Relaxed point defects in TaCu3Te4 (P-43m)

Each is one defect in a periodic cell, named by the atoms that it adds and removes. Nearby atoms may have rearranged, and its site needn't be the most stable one. Unless it was free, the lattice is the bulk crystal's, which may come from another functional.

One Te vacancy (Cu18Ta6Te23, charge +2), relaxed in r2SCAN+rVV10:
47
Lattice="-5.9022 -5.9022 5.9022 -5.9022 5.9022 5.9022 -5.9022 0 -11.8043" pbc="T T T"
Cu -6.08 -0.158 -8.757
Te -7.439 1.554 -7.458
Te -10.24 -1.571 -7.406
Ta -11.773 -5.833 -5.852
Ta -11.768 -0.012 -5.863
Cu -8.842 0.011 -5.898
Ta -5.884 0.028 -5.892
Cu -11.777 2.906 -5.891
Te -7.422 -1.519 -4.374
Te -13.307 -1.572 -4.343
Te -10.235 1.535 -4.337
Cu -5.895 0.016 -2.952
Cu -11.798 0.008 -2.934
Te -10.253 4.406 -1.565
Te -7.426 -4.356 -1.539
Te -10.269 -1.52 -1.529
Te -4.371 -1.53 -1.541
Te -7.43 1.532 -1.526
Te -13.347 1.555 -1.543
Cu -14.639 -0.154 -0.175
Cu -8.846 -5.869 -0.002
Cu -11.802 -2.931 0.003
Cu -5.895 -2.948 0.013
Ta -11.789 0.027 0.017
Cu -8.844 0.001 0.008
Ta -5.906 -0.003 0.008
Cu -2.971 0.005 -0.011
Cu -11.786 2.973 -0.004
Cu -5.897 2.956 0.006
Te -10.263 -4.343 1.541
Te -13.36 -1.511 1.545
Te -7.434 -1.535 1.549
Te -10.252 1.548 1.538
Te -4.365 1.528 1.549
Te -7.451 4.38 1.531
Cu -11.798 0.017 2.952
Cu -5.88 -0.032 2.971
Te -7.446 -4.445 4.352
Te -10.264 -1.53 4.36
Te -7.41 1.506 4.384
Te -4.458 4.393 4.374
Cu -6.038 -2.896 5.762
Ta -11.799 0.004 5.9
Cu -8.83 -0.03 5.906
Te -7.434 4.366 7.34
Te -10.24 1.524 7.432
Cu -11.81 0.006 8.821

One Te vacancy (Cu18Ta6Te23, charge -2), loosely relaxed in r2SCAN+rVV10:
47
Lattice="-5.9022 -5.9022 5.9022 -5.9022 5.9022 5.9022 -5.9022 0 -11.8043" pbc="T T T"
Cu -5.822 0.412 -9.207
Te -7.415 1.567 -7.496
Te -10.239 4.238 -7.452
Te -10.264 -1.648 -7.336
Cu -8.845 0.017 -5.95
Ta -11.783 -0.068 -5.891
Ta -5.93 0.072 -5.918
Ta -11.766 5.755 -5.824
Cu -11.184 -3.626 -5.378
Te -13.208 -1.657 -4.367
Te -7.424 -1.537 -4.416
Te -10.266 1.52 -4.388
Cu -11.808 0.013 -2.958
Cu -5.91 0.007 -2.967
Te -10.336 4.627 -1.724
Te -7.423 -4.34 -1.536
Te -10.301 -1.539 -1.519
Te -4.368 -1.524 -1.548
Te -7.448 1.53 -1.538
Te -13.363 1.572 -1.55
Cu -11.743 3.05 -0.14
Cu -8.898 -5.846 -0.018
Cu -5.859 -2.969 0.014
Cu -11.935 -2.849 0.048
Cu -2.908 -0.082 0.029
Cu -8.862 -0.009 0.005
Ta -5.905 -0.013 -0.005
Ta -11.823 0.07 -0.034
Cu -15.154 0.512 0.036
Cu -5.914 2.94 0.01
Te -10.312 -4.291 1.538
Te -7.416 -1.555 1.538
Te -13.523 -1.281 1.456
Te -4.352 1.488 1.526
Te -10.269 1.599 1.487
Te -7.484 4.384 1.508
Cu -11.816 0.027 2.914
Cu -5.836 -0.071 2.977
Te -10.298 -1.542 4.349
Te -7.456 1.41 4.348
Te -7.312 -4.412 4.501
Cu -8.828 -0.098 5.945
Ta -11.822 -0.009 5.899
Cu -5.979 2.885 5.855
Te -10.264 1.45 7.462
Te -7.501 4.22 7.489
Cu -11.795 -0.103 8.891

One Te vacancy (Cu18Ta6Te23, charge +1, atomic moments summing to 0.6 μB), relaxed in r2SCAN+rVV10:
47
Lattice="-5.9022 -5.9022 5.9022 -5.9022 5.9022 5.9022 -5.9022 0 -11.8043" pbc="T T T"
Cu -6.057 -0.134 -8.755
Te -7.435 1.551 -7.452
Te -10.249 -1.566 -7.406
Ta -11.778 -0.01 -5.867
Cu -8.841 0.012 -5.898
Ta -5.886 0.026 -5.895
Cu -11.784 2.923 -5.895
Te -7.422 -1.521 -4.373
Te -13.318 -1.559 -4.338
Te -10.246 1.536 -4.35
Cu -11.796 0.01 -2.933
Cu -5.898 0.008 -2.95
Te -10.251 4.408 -1.563
Te -7.434 -4.36 -1.544
Te -10.267 -1.523 -1.529
Te -4.371 -1.527 -1.537
Te -7.428 1.532 -1.526
Te -13.335 1.56 -1.54
Cu -14.612 -0.147 -0.172
Cu -8.845 -5.875 0.001
Cu -11.801 -2.931 0.006
Cu -5.905 -2.946 0.002
Ta -11.784 0.026 0.017
Cu -8.845 0 0.004
Ta -5.903 -0.001 0.01
Cu -2.972 0.004 -0.003
Cu -11.782 2.975 -0.005
Cu -5.897 2.957 0.005
Te -10.264 -4.351 1.541
Te -13.346 -1.51 1.548
Te -7.43 -1.531 1.549
Te -4.363 1.528 1.546
Te -10.247 1.551 1.536
Te -7.444 4.377 1.53
Cu -11.789 0.021 2.954
Cu -5.88 -0.021 2.97
Te -7.451 -4.41 4.349
Te -10.264 -1.525 4.369
Te -7.41 1.508 4.387
Te -4.404 4.371 4.354
Cu -6.032 -2.885 5.79
Ta -11.805 0.004 5.899
Cu -8.835 -0.016 5.913
Ta -5.943 5.874 5.875
Te -10.255 1.528 7.431
Te -7.454 4.351 7.395
Cu -11.803 0.004 8.823

One Te vacancy (Cu18Ta6Te23, charge -1, atomic moments summing to 0.6 μB), relaxed in r2SCAN+rVV10:
47
Lattice="-5.9022 -5.9022 5.9022 -5.9022 5.9022 5.9022 -5.9022 0 -11.8043" pbc="T T T"
Cu -5.811 0.378 -9.211
Te -7.429 1.567 -7.502
Te -10.229 4.297 -7.441
Te -10.263 -1.674 -7.319
Cu -8.841 0.007 -5.952
Ta -11.773 -0.073 -5.872
Ta -5.92 0.072 -5.943
Cu -11.222 -3.605 -5.422
Te -13.21 -1.676 -4.366
Te -7.406 -1.527 -4.424
Te -10.252 1.503 -4.365
Te -13.382 4.285 -4.317
Cu -5.907 0.003 -2.972
Cu -11.825 0.001 -2.946
Te -10.311 4.593 -1.706
Te -4.372 -1.532 -1.554
Te -7.42 -4.338 -1.534
Te -10.309 -1.525 -1.502
Te -7.44 1.525 -1.541
Te -13.379 1.568 -1.548
Cu -11.757 3.038 -0.139
Cu -8.882 -5.847 -0.014
Cu -5.859 -2.969 0.015
Cu -11.94 -2.853 0.037
Cu -2.936 -0.055 0.007
Cu -8.86 0.003 0.007
Ta -5.907 -0.02 -0.005
Ta -11.84 0.072 -0.019
Cu -5.905 2.938 0.005
Cu -15.16 0.481 0.074
Te -10.323 -4.299 1.523
Te -7.426 -1.557 1.534
Te -13.512 -1.301 1.479
Te -4.371 1.477 1.543
Te -10.276 1.596 1.487
Te -7.476 4.376 1.501
Cu -11.808 0.032 2.927
Cu -5.856 -0.102 2.992
Te -7.349 -4.397 4.448
Te -10.288 -1.536 4.351
Te -7.416 1.434 4.384
Cu -8.813 -0.101 5.944
Ta -11.817 -0.009 5.895
Cu -5.923 2.896 5.902
Ta -5.915 5.769 5.914
Te -10.25 1.456 7.449
Cu -11.8 -0.08 8.861

One Cu vacancy (Cu17Ta6Te24, charge -1), loosely relaxed in r2SCAN+rVV10:
47
Lattice="-5.9022 -5.9022 5.9022 -5.9022 5.9022 5.9022 -5.9022 0 -11.8043" pbc="T T T"
Cu -5.904 0.01 -8.87
Te -7.433 1.531 -7.436
Cu -11.806 -2.958 -5.883
Ta -11.812 -0.005 -5.892
Cu -8.852 0.009 -5.903
Ta -5.899 -0.007 -5.912
Te -10.258 -4.424 -4.423
Te -13.339 -1.527 -4.352
Te -7.429 -1.535 -4.379
Te -10.27 1.533 -4.376
Cu -5.902 0.003 -2.961
Cu -11.801 0.014 -2.939
Te -7.417 -4.38 -1.552
Te -10.258 -1.542 -1.553
Te -10.266 4.38 -1.554
Te -16.167 -1.487 -1.494
Te -4.368 -1.522 -1.534
Te -13.348 1.477 -1.482
Te -7.431 1.533 -1.545
Cu -11.803 -2.94 0.007
Cu -5.901 -2.948 -0.001
Ta -11.797 -0.007 -0.001
Cu -8.859 0.004 -0.012
Ta -5.906 0.003 0.001
Cu -2.945 0.004 0.005
Ta -0.012 -0.006 0.002
Cu -11.794 2.941 -0.027
Cu -5.902 2.954 -0.001
Te -10.261 -4.379 1.52
Te -13.34 -1.484 1.485
Te -7.438 -1.526 1.531
Te -1.547 -1.548 1.548
Te -10.255 1.54 1.531
Te -4.37 1.531 1.538
Te -7.441 4.372 1.526
Cu -11.785 -0.022 2.93
Cu -5.904 0.004 2.954
Te -7.448 -4.36 4.363
Te -10.26 -1.529 4.378
Te -4.373 -1.527 4.374
Te -7.442 1.524 4.373
Cu -14.75 0.002 5.881
Ta -11.804 -0.002 5.905
Cu -8.852 0.003 5.917
Cu -5.902 2.961 5.886
Te -10.279 1.525 7.446
Cu -11.812 -0.015 8.869

One Ta vacancy (Cu18Ta5Te24, charge -5), relaxed in r2SCAN+rVV10:
47
Lattice="-5.9022 -5.9022 5.9022 -5.9022 5.9022 5.9022 -5.9022 0 -11.8043" pbc="T T T"
Cu -5.911 -0.007 -8.987
Te -7.41 1.497 -7.459
Cu -8.864 0.009 -5.91
Ta -5.907 -0.001 -5.908
Te -13.32 -1.557 -4.385
Te -7.452 -1.536 -4.373
Te -10.308 1.574 -4.419
Te -10.221 -4.317 -4.314
Cu -11.802 0.009 -2.967
Cu -5.897 -0.021 -2.954
Te -16.087 -1.581 -1.606
Te -7.441 1.548 -1.563
Te -10.304 4.395 -1.565
Te -7.45 -4.386 -1.54
Te -10.276 -1.525 -1.541
Te -4.338 -1.501 -1.502
Te -13.339 1.5 -1.518
Cu -11.809 -2.955 0.007
Cu -5.898 -2.953 -0.013
Cu -14.872 0.015 -0.009
Ta -11.808 0.005 0.015
Cu -8.854 0.017 -0.005
Ta -5.913 0 -0.012
Cu -2.802 0.006 -0.009
Cu -5.903 2.949 0.006
Cu -11.801 2.951 -0.01
Cu -8.849 5.855 -0.002
Te -10.248 -4.386 1.532
Te -13.364 -1.51 1.502
Te -7.438 -1.531 1.54
Te -4.351 1.487 1.495
Te -1.614 -1.594 1.603
Te -10.261 1.548 1.551
Te -7.401 4.385 1.563
Cu -11.804 -0.023 2.949
Cu -5.903 0.011 2.957
Te -7.474 -4.316 4.296
Te -4.391 -1.552 4.382
Te -10.253 -1.527 4.378
Te -7.388 1.579 4.407
Cu -5.903 -3.062 5.901
Ta -11.805 0.004 5.919
Cu -8.836 0.017 5.904
Ta -5.907 -0.022 5.903
Cu -5.897 3.163 5.899
Te -10.283 1.509 7.445
Cu -11.78 -0.001 8.963

One Ta vacancy (Cu18Ta5Te24, charge -4, atomic moments summing to 0.7 μB), loosely relaxed in r2SCAN+rVV10:
47
Lattice="-5.9022 -5.9022 5.9022 -5.9022 5.9022 5.9022 -5.9022 0 -11.8043" pbc="T T T"
Cu -5.921 0.006 -8.918
Te -7.429 1.518 -7.438
Cu -8.863 0.005 -5.907
Ta -5.914 0.002 -5.905
Cu -11.795 3.099 -5.909
Te -10.279 -4.395 -4.366
Te -7.454 -1.543 -4.371
Te -10.3 1.56 -4.406
Cu -11.804 0.002 -2.966
Cu -5.904 -0.021 -2.955
Te -16.113 -1.553 -1.574
Te -7.438 1.54 -1.555
Te -7.445 -4.378 -1.55
Te -10.271 -1.536 -1.542
Te -4.353 -1.505 -1.512
Te -13.33 1.512 -1.528
Te -10.295 4.398 -1.546
Cu -11.804 -2.952 0.008
Cu -5.898 -2.952 -0.012
Cu -14.815 0.01 -0.017
Ta -11.802 0.003 0.005
Cu -8.851 0.006 -0.005
Ta -5.91 0.001 -0.002
Cu -2.88 0.019 -0.002
Cu -11.802 2.953 -0.006
Cu -5.903 2.956 0.001
Cu -8.849 5.884 -0.002
Te -10.258 -4.382 1.539
Te -13.349 -1.512 1.506
Te -7.437 -1.542 1.54
Te -1.551 -1.515 1.542
Te -10.258 1.542 1.543
Te -4.371 1.513 1.513
Te -7.403 4.398 1.55
Cu -11.798 -0.018 2.945
Cu -5.902 0.007 2.955
Te -7.449 -4.36 4.342
Te -4.38 -1.551 4.372
Te -10.252 -1.532 4.37
Te -7.395 1.565 4.4
Cu -5.895 -3.032 5.893
Ta -11.798 0.01 5.909
Cu -8.839 0.012 5.904
Ta -5.904 -0.029 5.904
Te -7.421 -1.559 7.42
Te -10.275 1.513 7.442
Cu -11.78 0.004 8.932

One interstitial Te atom (Cu18Ta6Te25, charge -2), loosely relaxed in r2SCAN+rVV10:
49
Lattice="-5.9022 -5.9022 5.9022 -5.9022 5.9022 5.9022 -5.9022 0 -11.8043" pbc="T T T"
Cu -5.919 0.014 -8.875
Te -7.443 1.617 -7.616
Ta -11.604 -0.068 -5.986
Ta -6.132 -0.104 -5.81
Te -8.864 -1.046 -5.64
Cu -8.032 1.499 -4.894
Te -10.289 -4.41 -4.425
Te -13.255 -1.538 -4.428
Te -10.497 1.742 -4.238
Te -6.704 -2.003 -3.864
Cu -11.824 -0.013 -2.946
Cu -5.725 0.1 -2.911
Te -10.327 -1.653 -1.637
Te -7.488 1.471 -1.636
Te -10.365 4.357 -1.582
Te -13.356 1.474 -1.485
Te -4.303 -1.584 -1.448
Cu -8.859 -0.161 -0.191
Cu -11.873 -3.045 -0.052
Ta -5.929 -0.032 -0.057
Cu -5.97 2.877 -0.064
Cu -5.902 -3.056 -0.019
Cu -14.78 -0.08 -0.004
Ta -11.807 -0.12 -0.031
Cu -11.639 2.798 -0.027
Cu -8.93 5.787 -0.031
Cu -2.982 -0.039 0.086
Te -10.242 -4.389 1.419
Te -7.482 -1.6 1.414
Te -13.367 -1.599 1.543
Te -10.153 1.294 1.472
Te -4.44 1.525 1.514
Te -7.497 4.274 1.498
Te -1.583 -1.55 1.574
Cu -6.053 0.021 2.845
Cu -11.79 -0.1 2.934
Te -4.772 -1.832 3.94
Te -7.526 -4.504 4.339
Te -4.415 4.325 4.35
Te -10.27 -1.624 4.35
Te -13.36 1.395 4.369
Te -7.441 1.487 4.37
Cu -5.982 -3.051 5.822
Ta -11.824 -0.123 5.887
Cu -8.822 -0.093 5.854
Cu -6.014 2.964 5.874
Ta -5.952 5.846 5.898
Te -10.266 1.397 7.387
Cu -11.855 -0.099 8.809

One interstitial Te atom (Cu18Ta6Te25, charge -1, atomic moments summing to 0.6 μB), loosely relaxed in r2SCAN+rVV10:
49
Lattice="-5.9022 -5.9022 5.9022 -5.9022 5.9022 5.9022 -5.9022 0 -11.8043" pbc="T T T"
Cu -5.918 0.005 -8.879
Te -7.454 1.602 -7.614
Ta -11.655 -0.069 -5.953
Ta -6.105 -0.11 -5.859
Te -8.805 -1.255 -5.723
Cu -8.051 1.462 -4.976
Te -10.303 -4.406 -4.425
Te -13.281 -1.549 -4.416
Te -10.476 1.708 -4.243
Te -6.747 -1.989 -3.892
Cu -11.822 -0.043 -2.943
Cu -5.768 0.104 -2.933
Te -10.321 -1.652 -1.601
Te -7.482 1.477 -1.613
Te -10.343 4.356 -1.588
Te -4.311 -1.561 -1.461
Te -13.34 1.468 -1.494
Cu -8.853 -0.15 -0.154
Cu -5.966 2.895 -0.06
Cu -11.88 -3.054 -0.048
Cu -5.891 -3.042 -0.019
Cu -14.78 -0.072 0
Ta -11.808 -0.113 -0.015
Ta -5.927 -0.023 -0.041
Cu -11.622 2.795 -0.037
Cu -8.916 5.792 -0.032
Cu -2.978 -0.029 0.079
Te -10.254 -4.402 1.413
Te -7.471 -1.596 1.433
Te -13.368 -1.601 1.541
Te -10.159 1.31 1.496
Te -4.427 1.542 1.509
Te -7.488 4.286 1.509
Te -1.581 -1.557 1.568
Cu -6.064 0.076 2.842
Cu -11.795 -0.098 2.942
Te -4.794 -1.771 3.947
Te -7.521 -4.494 4.332
Te -10.264 -1.614 4.355
Te -13.356 1.405 4.376
Te -7.456 1.499 4.394
Te -4.404 4.323 4.357
Cu -5.999 -3.039 5.818
Ta -11.82 -0.109 5.894
Cu -8.828 -0.081 5.869
Cu -5.994 2.957 5.877
Ta -5.951 5.848 5.897
Te -10.268 1.414 7.404
Cu -11.84 -0.094 8.822

One interstitial Cu atom (Cu19Ta6Te24, charge +1), relaxed in r2SCAN+rVV10:
49
Lattice="-5.9022 -5.9022 5.9022 -5.9022 5.9022 5.9022 -5.9022 0 -11.8043" pbc="T T T"
Ta -5.905 0.006 -11.795
Cu -5.901 -0.028 -8.842
Te -7.429 1.516 -7.439
Cu -8.862 0.002 -5.916
Ta -5.917 -0.017 -5.883
Te -10.266 1.537 -4.381
Te -10.294 -4.343 -4.328
Te -7.477 -1.511 -4.323
Cu -11.768 -0.031 -2.98
Cu -5.892 0.006 -2.938
Te -10.254 -1.547 -1.552
Te -13.318 1.503 -1.584
Te -7.476 -4.351 -1.509
Te -16.157 -1.496 -1.514
Te -4.362 -1.525 -1.535
Te -7.432 1.542 -1.541
Te -10.3 4.339 -1.5
Cu -11.77 -2.975 -0.026
Cu -5.895 -2.938 -0.001
Cu -14.714 0.027 0.036
Ta -11.795 -0.026 -0.012
Cu -8.826 -0.025 -0.038
Ta -5.898 0.006 0.005
Cu -2.952 0.008 -0.001
Cu -11.846 2.904 0.038
Cu -5.899 2.96 -0.005
Cu -8.864 5.874 0.011
Te -10.264 -4.383 1.537
Te -13.324 -1.591 1.522
Te -7.433 -1.529 1.538
Te -1.536 -1.528 1.531
Te -10.221 1.504 1.511
Te -4.36 1.545 1.528
Te -7.426 4.369 1.543
Cu -13.452 1.643 1.661
Cu -11.836 0.021 2.907
Cu -5.896 0.009 2.944
Te -10.294 -1.503 4.345
Te -7.432 -4.371 4.371
Te -4.371 -1.527 4.361
Te -7.43 1.541 4.357
Cu -5.906 -2.938 5.894
Ta -11.812 0.002 5.903
Cu -8.853 0.008 5.886
Ta -5.909 0.003 5.895
Cu -5.903 2.962 5.898
Te -7.447 -1.528 7.429
Te -10.269 1.53 7.422
Cu -11.801 0.01 8.855

One interstitial Ta atom (Cu18Ta7Te24, charge +5), relaxed in r2SCAN+rVV10:
49
Lattice="-5.9022 -5.9022 5.9022 -5.9022 5.9022 5.9022 -5.9022 0 -11.8043" pbc="T T T"
Cu -6.017 -0.158 -8.751
Te -7.478 1.494 -7.404
Cu -11.709 -2.978 -5.903
Ta -8.853 -2.956 -5.899
Cu -8.846 -0.148 -5.905
Ta -5.888 0 -5.89
Cu -11.721 2.94 -5.938
Te -10.219 1.492 -4.404
Te -10.29 -4.417 -4.161
Te -7.393 -1.533 -4.156
Cu -11.691 -0.144 -3.053
Cu -5.812 0.132 -2.865
Te -13.326 1.493 -1.745
Te -7.46 -4.36 -1.505
Te -10.291 -1.551 -1.454
Te -16.136 -1.494 -1.55
Te -4.349 -1.519 -1.545
Te -7.461 1.566 -1.523
Te -10.259 4.343 -1.472
Cu -8.839 -5.896 0.037
Cu -11.879 -2.958 0.03
Cu -5.903 -2.931 -0.002
Ta -11.821 0.003 0.036
Cu -8.847 0.02 0.002
Ta -5.903 0.007 -0.002
Cu -2.951 0.014 -0.006
Cu -14.755 0.097 -0.001
Cu -11.895 2.928 -0.005
Cu -5.903 2.971 -0.001
Te -10.273 -4.345 1.503
Te -13.374 -1.497 1.548
Te -7.452 -1.518 1.545
Te -10.286 1.523 1.531
Te -4.337 1.567 1.512
Te -7.431 4.37 1.567
Cu -5.975 0.128 2.858
Cu -11.821 0.02 2.976
Te -4.404 -1.533 4.157
Te -10.272 -1.529 4.339
Te -7.414 -4.377 4.366
Te -7.42 1.551 4.392
Ta -11.806 -0.011 5.903
Cu -8.86 0.005 5.866
Ta -5.914 -0.003 5.894
Te -7.441 -1.565 7.378
Te -10.244 1.544 7.401
Te -7.413 4.338 7.355
Cu -11.78 0.023 8.823
Ta -11.796 -0.005 11.772

One interstitial Ta atom (Cu18Ta7Te24, charge +3), loosely relaxed in r2SCAN+rVV10:
49
Lattice="-5.9022 -5.9022 5.9022 -5.9022 5.9022 5.9022 -5.9022 0 -11.8043" pbc="T T T"
Te -7.451 -1.517 -10.251
Cu -5.92 -0.007 -8.837
Te -7.445 1.544 -7.422
Cu -8.875 0.011 -5.917
Ta -5.894 0.026 -5.902
Cu -2.958 -0.001 -5.87
Cu -11.808 2.954 -5.874
Te -10.304 -4.338 -4.338
Te -7.453 -1.502 -4.345
Te -10.272 1.534 -4.348
Cu -11.764 -0.057 -2.956
Cu -5.893 0.015 -2.924
Te -10.184 -1.648 -1.647
Te -7.457 -4.337 -1.495
Te -4.363 -1.512 -1.525
Te -13.367 1.531 -1.502
Te -7.455 1.552 -1.535
Te -10.251 4.402 -1.539
Ta -11.7 -0.133 -0.116
Cu -8.857 -0.06 -0.079
Cu -11.772 -2.943 -0.036
Cu -5.887 -2.92 0.011
Cu -14.843 -0.05 -0.041
Ta -5.914 0.017 0.016
Cu -2.964 0.018 0.015
Ta -0.042 -0.019 -0.012
Cu -11.756 3 -0.043
Cu -5.914 2.958 0.006
Te -10.283 -4.352 1.546
Te -7.453 -1.517 1.543
Ta -13.264 1.44 1.458
Te -10.289 1.522 1.541
Te -4.375 1.549 1.541
Te -13.37 -1.5 1.568
Te -7.444 4.383 1.554
Cu -11.756 -0.039 3.025
Cu -5.914 0.024 2.957
Te -4.41 4.354 4.342
Te -7.449 -4.356 4.387
Te -10.245 -1.544 4.398
Te -4.379 -1.513 4.36
Te -7.444 1.552 4.38
Cu -5.908 -2.927 5.885
Ta -11.785 -0.018 5.939
Cu -8.851 0.024 5.908
Ta -5.917 0.008 5.909
Te -7.451 -1.534 7.444
Te -10.276 1.549 7.444
Cu -11.818 0.037 8.858

One interstitial Ta atom (Cu18Ta7Te24, charge +4, atomic moments summing to 0.7 μB), relaxed in r2SCAN+rVV10:
49
Lattice="-5.9022 -5.9022 5.9022 -5.9022 5.9022 5.9022 -5.9022 0 -11.8043" pbc="T T T"
Cu -6.036 -0.169 -8.74
Te -7.486 1.489 -7.397
Cu -11.697 -2.972 -5.912
Ta -8.852 -2.963 -5.899
Cu -8.849 -0.158 -5.904
Ta -5.89 0.005 -5.882
Cu -11.723 2.941 -5.933
Te -10.215 1.487 -4.41
Te -10.322 -4.436 -4.159
Te -7.378 -1.51 -4.149
Cu -11.676 -0.157 -3.063
Cu -5.793 0.148 -2.858
Te -13.289 1.473 -1.741
Te -7.446 -4.369 -1.512
Te -10.282 -1.561 -1.458
Te -16.131 -1.493 -1.542
Te -4.35 -1.515 -1.537
Te -7.454 1.569 -1.523
Te -10.27 4.338 -1.467
Cu -8.839 -5.898 0.03
Cu -11.877 -2.959 0.025
Cu -5.903 -2.932 -0.002
Ta -11.811 -0.009 0.031
Cu -8.846 0.022 -0.002
Ta -5.904 0.01 -0.001
Cu -2.953 0.017 -0.002
Cu -14.755 0.103 0
Cu -11.905 2.933 0.006
Cu -5.9 2.972 -0.002
Te -10.263 -4.335 1.497
Te -13.377 -1.497 1.541
Te -7.454 -1.516 1.536
Te -10.285 1.531 1.523
Te -4.345 1.566 1.515
Te -7.43 4.372 1.562
Cu -5.997 0.139 2.851
Cu -11.81 0.017 2.968
Te -4.418 -1.511 4.151
Te -10.271 -1.527 4.342
Te -7.415 -4.369 4.377
Te -7.429 1.564 4.395
Ta -11.805 -0.012 5.903
Cu -8.86 0.005 5.868
Ta -5.913 0.002 5.885
Ta -5.901 5.89 5.875
Te -7.433 -1.569 7.369
Te -10.254 1.536 7.406
Te -7.425 4.331 7.357
Cu -11.79 0.023 8.832

One interstitial Ta atom (Cu18Ta7Te24, charge +2, atomic moments summing to 0.7 μB), loosely relaxed in r2SCAN+rVV10:
49
Lattice="-5.9022 -5.9022 5.9022 -5.9022 5.9022 5.9022 -5.9022 0 -11.8043" pbc="T T T"
Te -7.444 -1.519 -10.253
Cu -5.916 -0.001 -8.846
Te -7.44 1.549 -7.433
Cu -8.863 0.013 -5.914
Ta -5.899 0.024 -5.906
Cu -2.949 0.003 -5.884
Cu -11.806 2.951 -5.875
Te -13.351 -1.534 -4.351
Te -7.441 -1.511 -4.352
Te -10.312 -4.326 -4.345
Te -10.269 1.528 -4.346
Cu -11.766 -0.058 -2.942
Cu -5.898 0.019 -2.938
Te -10.18 -1.645 -1.636
Te -10.245 4.412 -1.553
Te -7.436 -4.332 -1.5
Te -4.371 -1.508 -1.526
Te -13.355 1.55 -1.515
Te -7.461 1.539 -1.531
Ta -11.721 -0.114 -0.097
Cu -8.885 -0.043 -0.05
Cu -11.748 3.012 -0.065
Cu -11.763 -2.949 -0.049
Cu -5.887 -2.923 0.017
Cu -14.838 -0.054 -0.045
Ta -5.919 0.015 0.017
Cu -2.963 0.014 0.015
Ta -0.032 -0.019 -0.01
Cu -5.92 2.953 0.005
Te -10.277 -4.352 1.535
Te -7.455 -1.513 1.543
Ta -13.278 1.454 1.472
Te -4.375 1.548 1.541
Te -13.357 -1.538 1.562
Te -10.308 1.551 1.554
Te -7.448 4.38 1.551
Cu -11.751 -0.068 3.023
Cu -5.914 0.024 2.959
Te -4.412 4.355 4.343
Te -7.446 -4.362 4.385
Te -10.241 -1.55 4.412
Te -4.382 -1.509 4.367
Te -7.446 1.549 4.383
Cu -5.916 -2.927 5.886
Ta -11.792 -0.021 5.933
Cu -8.847 0.019 5.92
Ta -5.918 0.008 5.915
Te -10.278 1.543 7.445
Cu -11.82 0.024 8.856

Te in place of one Cu atom (Cu17Ta6Te25, charge +3), loosely relaxed in r2SCAN+rVV10:
48
Lattice="-5.9022 -5.9022 5.9022 -5.9022 5.9022 5.9022 -5.9022 0 -11.8043" pbc="T T T"
Cu -6.071 -0.06 -8.826
Te -7.468 1.571 -7.386
Cu -8.859 -0.03 -5.897
Ta -5.896 -0.004 -5.919
Te -7.402 -1.577 -4.4
Te -10.256 1.58 -4.414
Te -10.671 -4.231 -4.264
Te -13.355 -1.493 -4.297
Cu -11.643 -0.069 -2.984
Cu -5.883 -0.036 -2.977
Te -7.382 -4.373 -1.607
Te -4.38 -1.567 -1.554
Te -10.074 -1.541 -1.578
Te -7.376 1.536 -1.579
Te -12.974 1.616 -1.618
Te -10.263 4.407 -1.619
Cu -11.614 -2.996 -0.116
Cu -5.905 -2.954 -0.006
Ta -11.521 -0.012 0.008
Cu -8.724 0.012 -0.009
Ta -5.9 -0.023 -0.001
Cu -3.068 0.014 -0.009
Ta -0.278 0.008 -0.009
Cu -5.904 2.961 -0.001
Te -14.76 -0.042 0.078
Cu -11.634 2.986 0.053
Te -10.225 -4.421 1.517
Te -10.075 1.565 1.535
Te -7.498 4.377 1.469
Te -7.419 -1.563 1.551
Te -1.718 -1.541 1.562
Te -4.412 1.541 1.562
Te -12.835 -1.679 1.676
Cu -5.912 -0.015 2.961
Cu -11.592 0.09 2.991
Te -4.836 4.272 4.225
Te -7.619 -4.329 4.347
Te -4.4 -1.555 4.383
Te -10.203 -1.532 4.433
Te -7.478 1.493 4.369
Cu -6.067 -2.896 5.821
Cu -14.745 0.028 5.804
Ta -11.805 -0.005 5.899
Ta -5.923 0.007 5.915
Cu -8.864 0.03 5.979
Cu -6.078 2.926 5.985
Te -10.311 1.539 7.483
Cu -11.996 0.11 8.797

Te in place of one Cu atom (Cu17Ta6Te25, charge +1), relaxed in r2SCAN+rVV10:
48
Lattice="-5.9022 -5.9022 5.9022 -5.9022 5.9022 5.9022 -5.9022 0 -11.8043" pbc="T T T"
Cu -5.902 0.009 -8.829
Te -7.445 1.536 -7.42
Cu -8.849 -0.011 -5.909
Ta -5.901 0 -5.883
Te -7.44 -1.533 -4.355
Te -10.254 1.532 -4.4
Te -13.276 4.424 -4.428
Te -10.487 -4.072 -4.098
Cu -11.8 0.006 -2.99
Cu -5.904 0.003 -2.942
Te -13.137 1.805 -1.805
Te -4.367 -1.544 -1.554
Te -7.438 -4.367 -1.544
Te -10.324 -1.465 -1.489
Te -7.451 1.507 -1.506
Te -10.27 4.381 -1.53
Cu -8.851 -5.89 -0.013
Cu -11.782 -2.97 -0.016
Cu -5.902 -2.95 -0.005
Ta -17.566 0.002 -0.02
Ta -11.947 0.014 0.01
Cu -8.867 -0.001 0.036
Ta -5.904 -0.029 0
Cu -2.931 -0.004 -0.044
Cu -11.81 2.976 0.009
Cu -5.901 2.95 -0.004
Te -14.753 -0.033 0.073
Te -10.259 -4.376 1.544
Te -7.439 -1.548 1.546
Te -10.328 1.506 1.508
Te -4.349 1.509 1.497
Te -7.471 4.366 1.505
Te -13.096 -1.823 1.818
Cu -5.9 0.005 2.932
Cu -11.787 0 2.989
Te -4.581 4.103 4.073
Te -4.36 -1.523 4.342
Te -7.374 -4.4 4.382
Te -10.238 -1.531 4.391
Te -7.444 1.529 4.351
Cu -5.89 -2.922 5.866
Ta -11.81 -0.004 5.901
Cu -8.853 0.012 5.909
Ta -5.907 0.002 5.878
Cu -5.905 2.936 5.891
Te -7.437 -1.53 7.424
Te -10.267 1.535 7.434
Cu -11.823 -0.002 8.804
